Relaxed surfaces of Ba3Al7Si16 (P-43n)

Miller indices refer to the conventional cell with roughly a = 10.6 Å. A slab's termination, or an adsorbate's site, needn't be the most stable one. Unless it was free, the lattice is the bulk crystal's, which may come from another functional.

A (111) slab (28 Al, 12 Ba and 64 Si atoms), relaxed in r2SCAN with the first 47 atoms held:
104
Lattice="14.9644 0 0 7.4822 12.9596 0 0 0 28.5521" pbc="T T F"
Si 2.694 1.556 12.3
Si 12.27 1.556 12.3
Si 7.482 9.848 12.3
Si 15.851 3.098 12.411
Si 9.722 10.643 12.411
Si 19.321 12.179 12.411
Ba 13.094 5.4 12.727
Al 16.835 5.4 12.727
Al 11.223 8.64 12.727
Ba 18.706 8.64 12.727
Ba 13.094 11.88 12.727
Al 16.835 11.88 12.727
Si 8.281 1.172 13.114
Al 4.753 2.744 13.14
Al 10.212 2.744 13.14
Si 4.356 5.202 13.114
Si 9.809 6.586 13.114
Al 7.482 7.472 13.14
Si 14.078 2.175 13.716
Si 21.007 11.104 13.716
Si 9.809 12.64 13.716
Si 14.964 8.64 14.009
Al 0 0 14.543
Si 15.764 6.515 14.721
Si 12.725 9.01 14.721
Si 16.405 10.394 14.721
Si 7.482 1.209 15.354
Si 4.788 5.875 15.354
Si 10.177 5.875 15.354
Si 5.243 2.003 15.466
Si 10.608 3.539 15.466
Si 6.596 7.417 15.466
Al 3.741 0 15.782
Ba 11.223 0 15.782
Ba 1.871 3.24 15.782
Al 13.094 3.24 15.782
Al 5.612 9.72 15.782
Ba 9.353 9.72 15.782
Si 14.165 5.492 16.169
Al 12.235 7.064 16.195
Al 17.694 7.064 16.195
Si 18.09 9.522 16.169
Si 12.638 10.906 16.169
Al 14.964 11.792 16.195
Si 8.922 2.465 16.771
Si 5.155 4 16.771
Si 8.369 6.495 16.771
Si 12.68 0.432 8.435
Si 1.516 1.762 8.435
Si 8.25 10.766 8.435
Si 0 0 8.566
Si 12.748 6.34 9.379
Si 18.064 7.87 9.379
Si 14.081 11.709 9.379
Si 14.813 5.44 9.574
Si 17.811 10.108 9.574
Si 12.269 10.371 9.574
Ba 9.635 0.787 9.808
Ba 3.346 4.222 9.808
Ba 9.466 7.951 9.808
Al 5.514 0.878 9.856
Al 11.447 4.336 9.856
Al 5.485 7.745 9.856
Si 3.054 0.903 10.022
Si 12.655 2.193 10.022
Al 14.986 2.988 9.992
Si 6.737 9.863 10.022
Al 10.059 11.446 9.992
Al 19.848 11.484 9.992
Si 16.366 6.817 10.668
Si 12.685 8.337 10.668
Si 15.842 10.765 10.668
Si 7.482 4.32 11.397
Al 14.964 8.64 11.535
Si 6.696 2.15 11.641
Si 9.754 4.724 11.641
Si 5.996 6.086 11.641
Si 0 0 17.075
Al 7.482 4.32 17.136
Si 2.232 0.351 17.812
Si 13.545 1.757 17.812
Si 6.67 10.852 17.812
Si 14.906 5.646 18.486
Si 17.586 10.086 18.486
Si 12.401 10.187 18.486
Al 9.529 0.872 18.604
Al 3.473 4.271 18.604
Si 17.174 6.415 18.569
Al 9.444 7.816 18.604
Si 11.933 7.839 18.569
Si 15.786 11.665 18.569
Ba 5.543 0.755 18.683
Ba 11.539 4.423 18.683
Ba 5.365 7.782 18.683
Al 15.186 3.232 18.983
Al 10.17 11.152 18.983
Al 19.537 11.536 18.983
Si 11.843 0.941 19.244
Si 2.376 2.233 19.244
Si 8.228 9.785 19.244
Si 13.438 6.717 20.04
Si 17.393 8.279 20.04
Si 14.063 10.923 20.04
Al 14.964 8.64 20.131

A (111) slab (28 Al, 12 Ba and 64 Si atoms), relaxed in r2SCAN with the first 41 atoms held:
104
Lattice="14.9644 0 0 7.4822 12.9596 0 0 0 27.7256" pbc="T T F"
Si 8.281 2.196 11.666
Si 5.243 4.69 11.666
Si 8.922 6.074 11.666
Si 2.694 1.556 12.3
Si 12.27 1.556 12.3
Si 7.482 9.848 12.3
Si 14.078 3.098 12.411
Si 20.207 10.643 12.411
Si 10.608 12.179 12.411
Al 13.094 5.4 12.727
Ba 16.835 5.4 12.727
Ba 11.223 8.64 12.727
Al 18.706 8.64 12.727
Al 13.094 11.88 12.727
Ba 16.835 11.88 12.727
Si 6.683 1.172 13.114
Al 4.753 2.744 13.14
Al 10.212 2.744 13.14
Si 10.608 5.202 13.114
Si 5.155 6.586 13.114
Al 7.482 7.472 13.14
Si 15.851 2.175 13.716
Si 8.922 11.104 13.716
Si 20.12 12.64 13.716
Si 14.964 8.64 14.009
Al 0 0 14.543
Si 14.165 6.515 14.721
Si 17.204 9.01 14.721
Si 13.524 10.394 14.721
Si 7.482 1.209 15.354
Si 4.788 5.875 15.354
Si 10.177 5.875 15.354
Si 9.722 2.003 15.466
Si 4.356 3.539 15.466
Si 8.369 7.417 15.466
Ba 3.741 0 15.782
Al 11.223 0 15.782
Al 1.871 3.24 15.782
Ba 13.094 3.24 15.782
Ba 5.612 9.72 15.782
Al 9.353 9.72 15.782
Si 2.285 0.428 8.441
Si 13.451 1.765 8.441
Si 6.71 10.766 8.441
Si 0 0 8.582
Si 17.193 6.337 9.394
Si 11.856 7.861 9.394
Si 15.844 11.721 9.394
Si 15.129 5.435 9.573
Si 12.106 10.099 9.573
Si 17.658 10.385 9.573
Ba 5.353 0.805 9.763
Ba 11.591 4.233 9.763
Ba 5.503 7.922 9.763
Al 9.436 0.912 9.866
Al 3.554 4.331 9.866
Al 9.456 7.716 9.866
Si 11.902 0.913 10.022
Si 2.321 2.196 10.022
Al 14.949 2.988 9.996
Si 8.223 9.851 10.022
Al 10.078 11.479 9.996
Al 19.867 11.452 9.996
Al 7.482 4.32 10.215
Si 13.57 6.813 10.668
Si 17.243 8.345 10.668
Si 14.08 10.761 10.668
Al 14.964 8.64 11.537
Si 7.482 4.32 12.768
Al 12.253 7.034 16.22
Al 17.711 7.094 16.22
Al 14.929 11.791 16.22
Si 15.75 5.494 16.252
Si 11.847 9.533 16.252
Si 17.296 10.893 16.252
Si 5.995 2.419 16.805
Si 9.872 3.982 16.805
Si 6.58 6.558 16.805
Al 7.482 4.32 17.01
Si 0 0 17.053
Si 12.738 0.354 17.821
Si 1.42 1.751 17.821
Si 8.289 10.855 17.821
Si 14.974 5.625 18.542
Si 12.349 10.138 18.542
Si 17.57 10.155 18.542
Ba 9.431 0.606 18.574
Al 5.367 0.851 18.636
Al 11.544 4.222 18.636
Ba 3.292 4.489 18.574
Si 12.746 6.376 18.581
Al 5.536 7.887 18.636
Ba 9.724 7.864 18.574
Si 18.034 7.851 18.581
Si 14.113 11.692 18.581
Al 14.735 3.184 19.025
Al 19.804 11.169 19.025
Al 10.354 11.566 19.025
Si 3.073 0.975 19.353
Si 12.584 2.174 19.353
Si 6.79 9.811 19.353
Si 15.877 7.515 19.842
Si 13.534 8.412 19.842
Si 15.483 9.992 19.842

A (110) slab (28 Al, 12 Ba and 64 Si atoms), relaxed in r2SCAN:
104
Lattice="10.5814 0 0 0 14.9644 0 0 0 30.7644" pbc="T T F"
Si 5.167 1.747 8.189
Si 10.572 5.91 8.299
Ba 7.918 3.778 8.406
Al 7.81 10.805 9.143
Si 1.532 9.967 9.2
Al 6.753 0.253 9.313
Si 9.112 7.364 9.343
Al 1.501 7.529 9.332
Si 6.527 12.8 9.29
Si 3.884 0.184 9.357
Si 9.809 9.545 9.381
Si 4.172 12.912 9.39
Ba 4.77 9.55 9.888
Ba 0.227 12.894 9.979
Al 0.096 1.923 10.071
Si 0.033 4.391 10.141
Al 5.255 5.586 10.098
Si 5.244 3.114 10.152
Si 7.33 6.746 10.737
Si 2.108 0.74 10.794
Si 8.578 0.939 10.882
Si 3.193 6.607 10.926
Si 7.265 12.231 11.49
Si 7.126 2.732 11.591
Al 3.294 2.775 11.629
Al 8.618 4.737 11.622
Si 1.842 4.762 11.617
Al 8.648 10.082 11.606
Si 1.941 10.201 11.585
Al 3.404 12.264 11.673
Si 8.523 14.045 12.396
Si 3.175 8.386 12.521
Si 7.299 8.279 12.564
Si 2.062 14.123 12.587
Si 0.061 10.591 13.013
Si 5.441 11.813 13.022
Al 5.273 9.368 13.548
Al 10.561 13.056 13.539
Ba 0.032 1.737 13.731
Si 6.439 2.326 13.821
Si 1.139 5.117 13.847
Ba 5.275 5.711 13.751
Si 4.041 2.229 13.93
Si 9.321 5.21 13.924
Si 8.611 7.443 14.35
Al 7.222 14.955 14.301
Al 1.867 7.443 14.379
Si 3.367 14.952 14.394
Si 10.468 8.907 14.72
Si 5.239 13.503 14.724
Ba 2.639 11.195 15.32
Al 2.605 3.715 15.39
Al 7.896 3.715 15.375
Ba 7.93 11.195 15.445
Si 5.177 8.907 16.045
Si 10.53 13.503 16.04
Si 3.321 7.443 16.415
Al 7.158 7.443 16.386
Si 8.658 14.952 16.371
Al 1.931 14.955 16.463
Si 9.331 2.229 16.835
Si 4.03 5.21 16.84
Si 1.149 2.326 16.944
Si 6.43 5.117 16.918
Ba 5.322 1.737 17.033
Ba 10.566 5.711 17.014
Al 10.564 9.368 17.216
Al 5.27 13.056 17.225
Si 0.15 11.813 17.743
Si 5.352 10.591 17.751
Si 2.008 8.279 18.2
Si 8.465 8.386 18.244
Si 7.353 14.123 18.177
Si 3.232 14.045 18.368
Al 8.585 2.775 19.135
Al 3.327 4.737 19.143
Si 7.132 4.762 19.147
Al 8.695 12.264 19.091
Si 1.835 2.732 19.173
Al 3.358 10.082 19.159
Si 7.232 10.201 19.179
Si 1.975 12.231 19.274
Si 8.484 6.607 19.838
Si 3.287 0.939 19.882
Si 7.398 0.74 19.97
Si 2.04 6.746 20.027
Si 10.535 3.114 20.612
Si 5.324 4.391 20.623
Al 5.387 1.923 20.693
Al 10.545 5.586 20.666
Ba 5.518 12.894 20.786
Ba 10.061 9.55 20.876
Si 9.175 0.184 21.407
Si 3.821 7.364 21.421
Al 6.792 7.529 21.432
Si 4.519 9.545 21.384
Si 9.462 12.912 21.374
Al 1.462 0.253 21.452
Si 1.237 12.8 21.475
Si 6.823 9.967 21.564
Al 2.519 10.805 21.622
Ba 2.627 3.778 22.359
Si 5.282 5.91 22.466
Si 10.457 1.747 22.575

A (211) slab (42 Al, 18 Ba and 96 Si atoms), relaxed in r2SCAN with the first 52 atoms held:
156
Lattice="14.9644 0 0 0 18.3276 0 0 0 28.2982" pbc="T T F"
Si 12.638 8.626 12.22
Si 2.327 17.79 12.22
Al 0 0.288 12.539
Al 3.741 1.527 12.539
Ba 11.223 1.527 12.539
Si 0 2.809 12.539
Al 0 9.452 12.539
Ba 3.741 10.691 12.539
Al 11.223 10.691 12.539
Si 0 11.973 12.539
Si 2.239 3.521 12.909
Si 12.725 12.685 12.909
Si 11.839 4.969 13.421
Si 3.126 14.133 13.421
Ba 5.612 4.582 13.619
Al 9.353 4.582 13.619
Al 5.612 13.746 13.619
Ba 9.353 13.746 13.619
Si 7.482 1.1 13.748
Si 6.683 8.024 13.711
Si 7.482 10.264 13.748
Si 8.281 17.187 13.711
Si 2.694 7.209 14.095
Si 12.27 7.209 14.095
Si 2.694 16.373 14.095
Si 12.27 16.373 14.095
Si 13.524 3.521 14.294
Si 1.44 12.685 14.294
Si 5.243 1.212 14.543
Si 9.722 10.375 14.543
Si 8.281 6.576 14.735
Si 0.887 8.626 14.714
Si 6.683 15.74 14.735
Si 14.078 17.79 14.714
Si 2.327 4.969 14.806
Si 12.638 14.133 14.806
Si 8.922 2.517 15.004
Si 6.042 11.68 15.004
Al 4.753 8.049 15.283
Al 10.212 8.049 15.283
Al 4.753 17.213 15.283
Al 10.212 17.213 15.283
Si 14.078 7.321 15.637
Si 0.887 16.485 15.637
Al 0 4.995 15.691
Al 0 14.159 15.691
Ba 1.871 1.527 15.779
Al 13.094 1.527 15.779
Al 1.871 10.691 15.779
Ba 13.094 10.691 15.779
Si 10.608 1.212 16.078
Si 4.356 10.375 16.078
Si 10.009 5.36 7.525
Si 4.956 14.524 7.525
Al 8.054 6.406 8.407
Al 6.91 15.57 8.407
Al 10.889 7.399 8.495
Si 7.534 8.81 8.464
Al 4.075 16.562 8.495
Si 7.431 17.974 8.464
Ba 3.979 7.452 8.603
Ba 10.985 16.615 8.603
Si 5.308 0.38 8.723
Si 9.656 9.543 8.723
Si 10.711 1.87 9.161
Si 0.822 4.874 9.246
Si 4.253 11.034 9.161
Si 14.142 14.038 9.246
Al 13.032 1.494 9.526
Al 1.932 10.658 9.526
Ba 1.973 1.676 9.607
Si 10.229 4.171 9.584
Ba 12.991 10.839 9.607
Si 4.735 13.334 9.584
Si 8.96 0.532 9.996
Si 4.792 4.213 10.021
Si 14.944 6.847 9.965
Si 6.004 9.696 9.996
Si 10.172 13.377 10.021
Si 0.021 16.011 9.965
Si 12.684 7.349 10.228
Si 2.281 16.513 10.228
Si 6.657 5.576 10.336
Si 8.308 14.74 10.336
Si 14.175 3.522 10.384
Si 0.79 12.686 10.384
Si 5.226 1.961 10.509
Si 9.739 11.125 10.509
Si 1.43 8.53 10.687
Si 13.535 17.694 10.687
Al 12.203 4.952 10.912
Al 2.761 14.116 10.912
Al 2.64 5.032 10.962
Al 12.324 14.195 10.962
Si 8.483 4.294 11.236
Si 6.481 13.458 11.236
Al 7.537 1.996 11.401
Al 7.427 11.16 11.401
Al 5.676 7.645 11.462
Al 9.288 16.809 11.462
Si 3.169 7.303 11.779
Ba 9.396 7.679 11.752
Si 11.796 16.466 11.779
Ba 5.568 16.842 11.752
Si 5.214 2.489 16.564
Ba 11.036 4.811 16.59
Si 9.75 11.653 16.564
Ba 3.928 13.975 16.59
Al 3.762 4.543 16.814
Al 11.203 13.707 16.814
Al 7.552 3.311 16.903
Si 7.52 5.825 16.866
Al 7.413 12.474 16.903
Si 7.445 14.988 16.866
Si 5.282 6.58 17.181
Si 9.682 15.744 17.181
Si 10.586 8.045 17.773
Si 4.378 17.209 17.773
Si 14.327 1.837 18.009
Al 13.085 7.636 17.995
Ba 1.873 7.652 18.039
Si 0.638 11.001 18.009
Al 1.88 16.8 17.995
Ba 13.091 16.816 18.039
Si 0.168 4.058 18.073
Si 14.797 13.222 18.073
Si 10.126 0.909 18.42
Si 4.838 10.072 18.42
Si 4.955 1.083 18.486
Si 10.009 10.247 18.486
Si 8.904 6.591 18.651
Si 6.06 15.755 18.651
Si 2.33 4.429 18.907
Si 12.634 13.593 18.907
Si 0.933 0.493 19.037
Si 13.487 5.413 19.027
Si 14.031 9.657 19.037
Si 1.478 14.577 19.027
Si 8.374 2.424 19.108
Si 6.59 11.588 19.108
Al 2.763 2.07 19.183
Al 12.158 2.1 19.161
Si 5.035 7.827 19.209
Al 12.201 11.234 19.183
Al 2.806 11.264 19.161
Si 9.929 16.991 19.209
Al 7.404 8.37 19.527
Al 7.56 17.534 19.527
Ba 5.628 4.498 19.748
Ba 9.337 13.662 19.748
Al 9.551 4.507 19.791
Al 5.413 13.671 19.791
Si 6.584 1.309 20.241
Si 11.913 4.254 20.155
Si 8.38 10.472 20.241
Si 3.051 13.418 20.155

A (210) slab (42 Al, 18 Ba and 96 Si atoms), relaxed in r2SCAN with the first 68 atoms held:
156
Lattice="10.5814 0 0 0 23.6608 0 0 0 30.5459" pbc="T T F"
Si 6.483 10.331 12.138
Si 3.386 12.682 12.442
Al 7.221 12.694 12.409
Si 5.229 14.185 12.488
Ba 0 10.647 12.632
Ba 2.645 16.563 12.632
Ba 7.936 16.563 12.632
Ba 0 22.478 12.632
Si 5.229 18.94 12.776
Si 3.386 20.443 12.822
Al 7.221 20.432 12.856
Si 6.483 22.794 13.126
Si 4.099 22.683 13.182
Si 1.905 7.288 13.484
Al 8.651 7.322 13.495
Si 7.353 5.21 13.726
Si 3.229 5.321 13.671
Ba 5.291 2.366 13.815
Al 0 14.197 13.815
Si 10.52 18.551 13.943
Si 1.192 1.817 14.021
Si 9.389 1.872 14.131
Al 3.361 9.241 14.135
Si 7.196 9.274 14.146
Si 2.062 12.869 14.41
Si 8.519 12.924 14.52
Si 5.353 15.251 14.621
Al 1.93 19.792 14.775
Si 8.676 19.781 14.808
Al 2.645 0 14.998
Al 7.936 0 14.998
Al 5.291 5.915 14.998
Si 0.062 7.242 14.987
Si 0.062 16.419 15.01
Al 5.291 17.746 14.998
Al 1.93 3.869 15.222
Si 8.676 3.88 15.188
Si 5.353 8.41 15.376
Si 8.519 10.737 15.476
Si 2.062 10.792 15.587
Al 3.361 14.42 15.861
Si 7.196 14.386 15.85
Si 9.389 21.789 15.865
Si 1.192 21.844 15.976
Si 10.52 5.11 16.053
Al 0 9.464 16.181
Ba 5.291 21.295 16.181
Si 3.229 18.34 16.326
Si 7.353 18.451 16.271
Al 8.651 16.339 16.501
Si 1.905 16.373 16.512
Si 4.099 0.977 16.815
Si 6.483 0.867 16.87
Al 7.221 3.229 17.141
Si 3.386 3.218 17.174
Si 5.229 4.721 17.22
Ba 0 1.183 17.364
Ba 2.645 7.098 17.364
Ba 7.936 7.098 17.364
Ba 0 13.013 17.364
Si 5.229 9.476 17.508
Si 3.386 10.978 17.554
Al 7.221 10.967 17.588
Si 4.099 13.219 17.914
Si 6.483 13.33 17.858
Si 1.905 21.485 18.216
Al 8.651 21.518 18.228
Si 3.229 19.517 18.403
Ba 10.561 19.95 8.325
Si 7.287 14.494 8.746
Si 1.998 16.762 8.903
Si 10.527 4.291 9
Al 8.419 16.535 9.079
Si 1.129 11.303 9.347
Si 3.271 14.984 9.332
Al 10.577 23.637 9.307
Ba 5.186 12.183 9.419
Si 9.425 11.341 9.54
Si 7.416 18.685 9.53
Al 3.33 18.622 9.658
Si 1.99 22.33 9.693
Si 8.551 22.389 9.75
Si 5.365 1.158 10.121
Si 0.051 2.257 10.199
Al 5.521 15.526 10.217
Si 0.043 16.716 10.185
Al 1.526 5.417 10.392
Si 9.132 5.368 10.423
Al 8.085 9.516 10.359
Al 2.44 9.59 10.368
Si 8.609 13.386 10.383
Al 5.361 3.473 10.523
Al 1.869 13.334 10.483
Si 5.484 18.003 10.599
Si 8.545 20.277 10.798
Si 2.072 20.323 10.87
Si 7.211 0.136 11.089
Al 3.346 0.2 11.089
Si 9.41 7.579 11.112
Si 1.224 7.684 11.235
Si 10.469 14.581 11.3
Al 0.005 18.891 11.477
Si 3.245 4.152 11.588
Si 7.419 4.282 11.559
Al 8.669 2.101 11.714
Si 1.894 2.157 11.729
Ba 5.306 7.141 11.765
Si 4.099 10.423 12.055
Ba 5.328 16.446 18.224
Al 10.564 4.7 18.514
Si 7.415 19.352 18.484
Si 10.504 9.03 18.67
Si 1.185 16.045 18.766
Al 3.333 23.434 18.847
Si 9.393 16.039 18.882
Si 7.154 23.42 18.865
Si 2.072 3.402 19.155
Si 8.489 3.424 19.257
Si 5.447 5.687 19.396
Si 8.676 10.25 19.547
Al 1.876 10.301 19.483
Al 5.468 8.165 19.723
Al 5.32 19.967 19.712
Si 0.06 21.328 19.732
Si 10.574 6.913 19.776
Al 7.989 14.138 19.802
Al 2.605 14.243 19.789
Al 1.84 18.108 19.96
Si 8.798 18.079 19.959
Si 5.3 22.54 20.067
Si 8.521 1.211 20.19
Si 2.092 1.347 20.383
Si 9.508 12.265 20.422
Si 1.162 12.377 20.532
Al 0.038 0.01 20.643
Al 3.469 4.838 20.62
Si 7.236 4.815 20.738
Si 3.248 8.67 20.654
Ba 5.116 11.687 20.719
Si 2.036 6.831 20.942
Al 8.328 7.054 20.926
Si 7.283 9.179 21.123
Si 10.527 19.34 21.08
Si 4.212 15.321 21.371
Si 3.845 17.609 21.437
Si 6.46 15.082 21.485
Al 6.952 17.449 21.551
Ba 2.735 21.127 21.748
Ba 7.864 21.247 21.716
Ba 10.442 4.053 21.767
Si 3.893 1.352 21.917
Al 6.654 1.516 21.876
Si 4.674 3.456 22.248
Si 5.348 19.146 22.193
Si 5.267 23.194 22.403
Si 6.89 3.748 22.861

A (221) slab (42 Al, 18 Ba and 96 Si atoms), relaxed in r2SCAN with the first 68 atoms held:
156
Lattice="14.9644 0 0 7.4822 22.4466 0 0 0 28.6302" pbc="T T F"
Al 7.482 8.392 12.245
Si 18.09 12.049 12.17
Si 6.683 14.119 12.315
Al 7.482 2.73 12.389
Si 14.165 19.698 12.407
Al 1.871 0.624 12.556
Ba 13.094 0.624 12.556
Si 9.809 1.87 12.605
Si 12.725 10.571 12.588
Al 5.612 11.847 12.556
Ba 9.353 11.847 12.556
Si 15.851 15.248 12.622
Si 14.964 9.776 12.697
Si 14.964 4.09 12.908
Si 8.369 20.769 12.878
Si 4.356 0.538 12.982
Si 16.405 5.972 13.115
Si 10.177 19.255 13.191
Si 19.752 19.255 13.191
Si 12.638 12.848 13.301
Ba 3.741 8.729 13.437
Al 11.223 8.729 13.437
Si 12.725 4.64 13.492
Si 16.405 11.37 13.719
Al 12.235 20.627 13.676
Al 17.694 20.627 13.676
Si 19.321 17.037 13.934
Al 14.964 13.38 14.009
Si 15.764 19.107 14.079
Si 0.799 2.24 14.171
Al 14.964 7.718 14.153
Al 5.612 5.612 14.319
Ba 9.353 5.612 14.319
Ba 13.094 16.835 14.319
Al 16.835 16.835 14.319
Si 12.638 6.858 14.369
Si 9.722 15.559 14.352
Si 21.56 20.236 14.385
Si 7.482 14.764 14.461
Si 6.596 3.31 14.642
Si 3.126 5.526 14.746
Si 7.482 9.078 14.671
Si 6.042 10.96 14.879
Si 4.788 1.796 14.954
Si 10.177 1.796 14.954
Si 9.809 17.836 15.064
Al 11.223 13.717 15.201
Ba 18.706 13.717 15.201
Si 9.722 9.628 15.255
Al 2.73 3.168 15.439
Al 12.235 3.168 15.439
Si 6.042 16.358 15.482
Si 18.09 22.025 15.698
Si 14.165 1.649 15.842
Al 7.482 18.368 15.773
Si 6.683 7.228 15.934
Al 7.482 12.706 15.916
Si 8.369 2.778 16.149
Ba 13.094 10.6 16.083
Al 16.835 10.6 16.083
Si 9.809 11.847 16.132
Si 12.725 20.547 16.116
Ba 9.353 21.823 16.083
Al 20.576 21.823 16.083
Si 14.964 19.752 16.224
Si 15.851 8.299 16.406
Si 14.964 14.066 16.435
Si 4.356 10.515 16.509
Si 2.805 4.174 8.332
Si 6.988 4.044 8.531
Si 3.101 1.92 8.64
Al 4.947 5.283 8.63
Si 12.749 0.656 9.179
Ba 9.489 2.107 9.284
Al 5.421 2.288 9.251
Si 16.064 5.241 9.314
Si 8.978 18.35 9.466
Si 22.29 22.216 9.523
Si 12.639 2.888 9.769
Si 20.154 17.076 9.784
Ba 10.819 21.143 10.02
Si 4.839 9.317 10.126
Si 7.474 16.669 10.066
Al 18.951 21.238 10.08
Si 1.382 1.397 10.194
Si 4.513 7.016 10.345
Al 14.926 3.4 10.443
Al 17.592 10.338 10.412
Si 15.605 9.045 10.547
Si 8.231 14.537 10.577
Al 7.49 19.986 10.591
Ba 13.284 6.678 10.738
Si 7.486 4.7 10.798
Al 16.997 6.965 10.8
Si 20.134 19.206 10.822
Si 9.692 5.529 10.976
Si 6.652 10.298 10.968
Ba 17.108 17.852 10.986
Al 12.997 17.956 11.036
Si 14.077 15.773 11.142
Si 10.543 17.979 11.198
Si 5.983 1.008 11.325
Si 14.964 21.713 11.588
Al 11.276 3.724 11.664
Si 9.797 7.658 11.694
Si 12.266 14.534 11.71
Si 17.247 22.108 11.701
Ba 3.455 3.779 11.781
Si 17.801 14.3 11.753
Al 10.054 15.625 11.814
Al 19.843 15.714 11.835
Si 6.126 6.299 11.933
Si 14.192 6.761 16.563
Si 16.346 16.002 16.647
Si 11.902 6.686 16.734
Si 2.619 6.688 16.792
Ba 18.985 18.696 16.819
Si 5.105 0.378 16.867
Al 4.613 8.133 16.898
Si 12.758 14.766 16.913
Al 11.153 18.657 16.979
Al 7.514 0.693 17.069
Al 9.88 7.962 17.051
Si 16.508 21.237 17.297
Ba 5.368 4.454 17.607
Si 11.841 4.457 17.555
Al 9.379 4.564 17.564
Si 15.565 12.144 17.65
Ba 9.135 15.441 17.743
Si 8.066 6.595 17.779
Si 12.649 16.844 17.786
Al 14.982 17.719 17.79
Si 2.222 3.225 17.889
Si 6.321 13.444 17.931
Al 5.452 15.741 17.945
Si 14.885 2.373 18.014
Si 4.593 12.086 18.229
Si 7.426 19.069 18.24
Al 15.088 5.11 18.29
Si 17.939 15.672 18.385
Si 21.043 21.009 18.444
Al 3.465 1.162 18.572
Ba 11.388 1.22 18.554
Al 17.441 13.244 18.614
Si 9.616 19.728 18.671
Si 2.47 5.426 18.83
Al 0.259 0.221 19.193
Si 13.331 3.774 19.309
Ba 12.96 20.164 19.369
Al 17.244 20.175 19.441
Si 6.801 17.167 19.488
Si 9.896 21.766 19.736
Si 17.627 17.384 19.971
Si 15.65 18.482 20.122
Si 19.483 20.734 20.186
Al 19.873 18.358 20.355

A (100) slab (28 Al, 12 Ba and 64 Si atoms), relaxed in r2SCAN:
104
Lattice="10.5814 0 0 0 21.1629 0 0 0 26.5051" pbc="T T F"
Si 9.43 13.881 7.934
Si 1.152 17.864 7.934
Al 2.405 15.82 8.019
Al 8.177 15.925 8.019
Si 1.11 13.807 8.076
Si 9.471 17.937 8.076
Ba 5.512 12.987 8.352
Ba 5.069 18.757 8.352
Si 3.324 10.651 8.898
Si 7.258 21.094 8.898
Si 3.218 0.084 9.574
Si 7.363 10.498 9.574
Si 1.95 12.379 9.745
Si 8.631 19.366 9.745
Al 8.737 12.505 9.824
Al 1.845 19.239 9.824
Si 6.482 15.834 9.857
Si 4.1 15.911 9.857
Al 8.351 1.636 10.11
Al 2.23 8.945 10.11
Si 1.928 1.779 10.186
Si 8.654 8.803 10.186
Si 4.178 5.289 10.398
Si 6.403 5.293 10.398
Al 5.458 0.149 10.644
Al 5.124 10.432 10.644
Ba 0 15.872 10.702
Ba 0 5.291 10.914
Si 0.122 11.767 11.138
Si 10.459 19.977 11.138
Si 10.523 1.194 11.222
Si 0.058 9.388 11.222
Al 3.31 13.937 11.182
Si 7.187 13.971 11.217
Si 3.394 17.773 11.217
Al 7.272 17.807 11.182
Al 3.338 3.305 11.436
Si 7.213 3.394 11.42
Si 3.368 7.187 11.42
Al 7.243 7.276 11.436
Si 5.318 12.64 11.937
Si 5.263 19.104 11.937
Si 5.365 2.116 12.198
Si 5.216 8.466 12.198
Si 8.497 14.642 13.075
Si 2.085 17.103 13.075
Al 0.027 13.207 13.188
Si 2.08 14.692 13.221
Si 8.501 17.052 13.221
Al 10.554 18.537 13.188
Ba 2.67 0 13.253
Ba 7.88 0 13.253
Al 10.554 2.626 13.317
Si 8.501 4.111 13.284
Si 2.08 6.47 13.284
Al 0.027 7.956 13.317
Ba 2.701 10.581 13.253
Ba 7.912 10.581 13.253
Si 2.085 4.06 13.43
Si 8.497 6.521 13.43
Si 5.216 12.697 14.307
Si 5.365 19.047 14.307
Si 5.263 2.058 14.568
Si 5.318 8.523 14.568
Al 7.243 13.886 15.069
Si 3.368 13.976 15.085
Si 7.213 17.768 15.085
Al 3.338 17.858 15.069
Si 3.394 3.39 15.288
Al 7.272 3.356 15.323
Al 3.31 7.226 15.323
Si 7.187 7.192 15.288
Si 0.058 11.775 15.283
Si 10.523 19.969 15.283
Si 10.459 1.186 15.367
Si 0.122 9.396 15.367
Ba 0 15.872 15.591
Ba 0 5.291 15.803
Al 5.124 10.73 15.861
Al 5.458 21.014 15.861
Si 4.178 15.874 16.107
Si 6.403 15.87 16.107
Si 8.654 12.36 16.319
Si 1.928 19.384 16.319
Al 2.23 12.218 16.395
Al 8.351 19.526 16.395
Si 4.1 5.252 16.648
Si 6.482 5.329 16.648
Al 1.845 1.924 16.681
Al 8.737 8.658 16.681
Si 8.631 1.797 16.76
Si 1.95 8.784 16.76
Si 7.363 10.665 16.931
Si 3.218 21.079 16.931
Si 7.258 0.069 17.607
Si 3.324 10.512 17.607
Ba 5.069 2.406 18.153
Ba 5.512 8.176 18.153
Si 9.471 3.226 18.43
Si 1.11 7.356 18.43
Al 8.177 5.238 18.486
Al 2.405 5.343 18.486
Si 1.152 3.299 18.571
Si 9.43 7.282 18.571
